Relaxed structures: Im-3m Nb(110) on Pm-3m SrTiO3(100)

6 cells of Nb(110) on 3 of SrTiO3(100), with [1-1-1] along [011]; the film is strained by +2.6% and −3.3% in the plane and +0.7% along its normal. The learned potential PET-MAD placed the film on the substrate, for up to three pairs of terminations. DFT then relaxed up to 6 Å on each side of the interface, with the rest of the substrate held and the rest of the film rigid, and the same atoms of each slab alone.

The strained slab of Im-3m Nb(110) alone (Nb30), relaxed in r2SCAN+rVV10:
30
Lattice="3.902 3.902 0 -7.804 3.902 0 0 0 22.4" pbc="T T F"
Nb -0.351 1.639 6.606
Nb -3.605 2.295 6.609
Nb 1.6 3.59 6.608
Nb -1.651 4.242 6.61
Nb -4.905 4.891 6.605
Nb -2.952 6.848 6.607
Nb 1.284 1.311 8.845
Nb -1.966 1.963 8.846
Nb -5.219 2.613 8.846
Nb 3.235 3.263 8.845
Nb -0.015 3.914 8.846
Nb -3.268 4.564 8.844
Nb -0.334 1.634 11.2
Nb -3.586 2.284 11.2
Nb 1.617 3.585 11.2
Nb -1.635 4.235 11.2
Nb -4.887 4.886 11.2
Nb -2.936 6.837 11.2
Nb 1.291 1.311 13.557
Nb -1.961 1.961 13.557
Nb -5.213 2.611 13.557
Nb 3.242 3.262 13.557
Nb -0.01 3.912 13.557
Nb -3.262 4.562 13.557
Nb -0.339 1.637 15.795
Nb -3.59 2.288 15.795
Nb 1.613 3.588 15.795
Nb -1.639 4.239 15.795
Nb -4.891 4.889 15.795
Nb -2.94 6.84 15.795

The interface (Nb30O45Sr15Ti15), relaxed in r2SCAN+rVV10:
105
Lattice="3.902 3.902 0 -7.804 3.902 0 0 0 43.2" pbc="T T F"
O -3.856 1.98 6.896
O 0.046 1.98 6.896
O -5.815 3.937 6.89
O -1.913 3.937 6.89
O 1.989 3.937 6.89
O -3.856 5.881 6.896
Ti -2.012 1.905 6.984
Ti 1.89 1.905 6.984
Ti -2.012 5.806 6.984
Sr -3.937 3.886 8.724
Sr -0.035 3.886 8.724
Sr 3.867 3.886 8.724
O -1.932 1.957 8.824
O -5.834 5.859 8.824
O -1.932 5.859 8.824
Ti -1.994 1.948 10.792
Ti 1.908 1.948 10.792
O -3.88 1.952 10.774
O 0.022 1.952 10.774
O -5.825 3.902 10.775
O -1.923 3.902 10.775
O 1.979 3.902 10.775
Ti -1.994 5.85 10.792
O -3.88 5.854 10.774
Sr 0 0 12.714
O -1.951 1.951 12.714
O 1.951 1.951 12.714
Sr -3.902 3.902 12.714
Sr 0 3.902 12.714
O -1.951 5.853 12.714
O -3.902 1.951 14.665
Ti -1.951 1.951 14.665
O 0 1.951 14.665
Ti 1.951 1.951 14.665
O -5.853 3.902 14.665
O -1.951 3.902 14.665
O 1.951 3.902 14.665
O -3.902 5.853 14.665
Ti -1.951 5.853 14.665
Sr 0 0 16.616
O -1.951 1.951 16.616
O 1.951 1.951 16.616
Sr -3.902 3.902 16.616
Sr 0 3.902 16.616
O -1.951 5.853 16.616
O -3.902 1.951 18.567
Ti -1.951 1.951 18.567
O 0 1.951 18.567
Ti 1.951 1.951 18.567
O -5.853 3.902 18.567
O -1.951 3.902 18.567
O 1.951 3.902 18.567
O -3.902 5.853 18.567
Ti -1.951 5.853 18.567
Sr 0 0 20.461
Sr -3.907 3.899 20.459
Sr 0.005 3.904 20.459
O -1.964 1.939 20.552
O 1.951 1.951 20.551
O -1.938 5.864 20.552
Ti -1.931 1.968 22.441
Ti -1.97 5.835 22.441
Ti -5.853 5.852 22.447
O 0.008 1.967 22.483
O -5.872 3.891 22.526
O -1.95 3.901 22.464
O 1.97 3.911 22.528
O -3.91 5.835 22.485
O -3.901 1.95 22.556
Sr -3.938 3.867 24.189
Sr 0.037 3.933 24.186
Sr 3.901 3.901 24.197
O -1.818 2.073 24.599
O -2.079 5.732 24.596
O -5.855 5.849 24.584
Nb 1.944 1.945 26.596
Nb -1.644 2.242 26.593
Nb -2.247 5.563 26.588
Nb -4.261 3.505 27.349
Nb 0.367 4.301 27.342
Nb -3.906 7.795 27.364
Nb 0.286 2.234 29.346
Nb -4.197 5.547 29.348
Nb -6.146 3.59 29.436
Nb 2.236 4.187 29.435
Nb -1.032 4.914 29.44
Nb -2.88 2.858 29.451
Nb -1.305 2.586 31.78
Nb -4.557 3.236 31.78
Nb 0.646 4.537 31.78
Nb -2.606 5.187 31.78
Nb -5.858 5.838 31.78
Nb -3.907 7.788 31.78
Nb 0.32 2.263 34.138
Nb -2.932 2.913 34.138
Nb -6.184 3.563 34.138
Nb 2.271 4.214 34.138
Nb -0.981 4.864 34.138
Nb -4.233 5.514 34.138
Nb -1.309 2.589 36.376
Nb -4.561 3.239 36.376
Nb 0.642 4.54 36.376
Nb -2.61 5.19 36.376
Nb -5.862 5.841 36.376
Nb -3.911 7.792 36.376
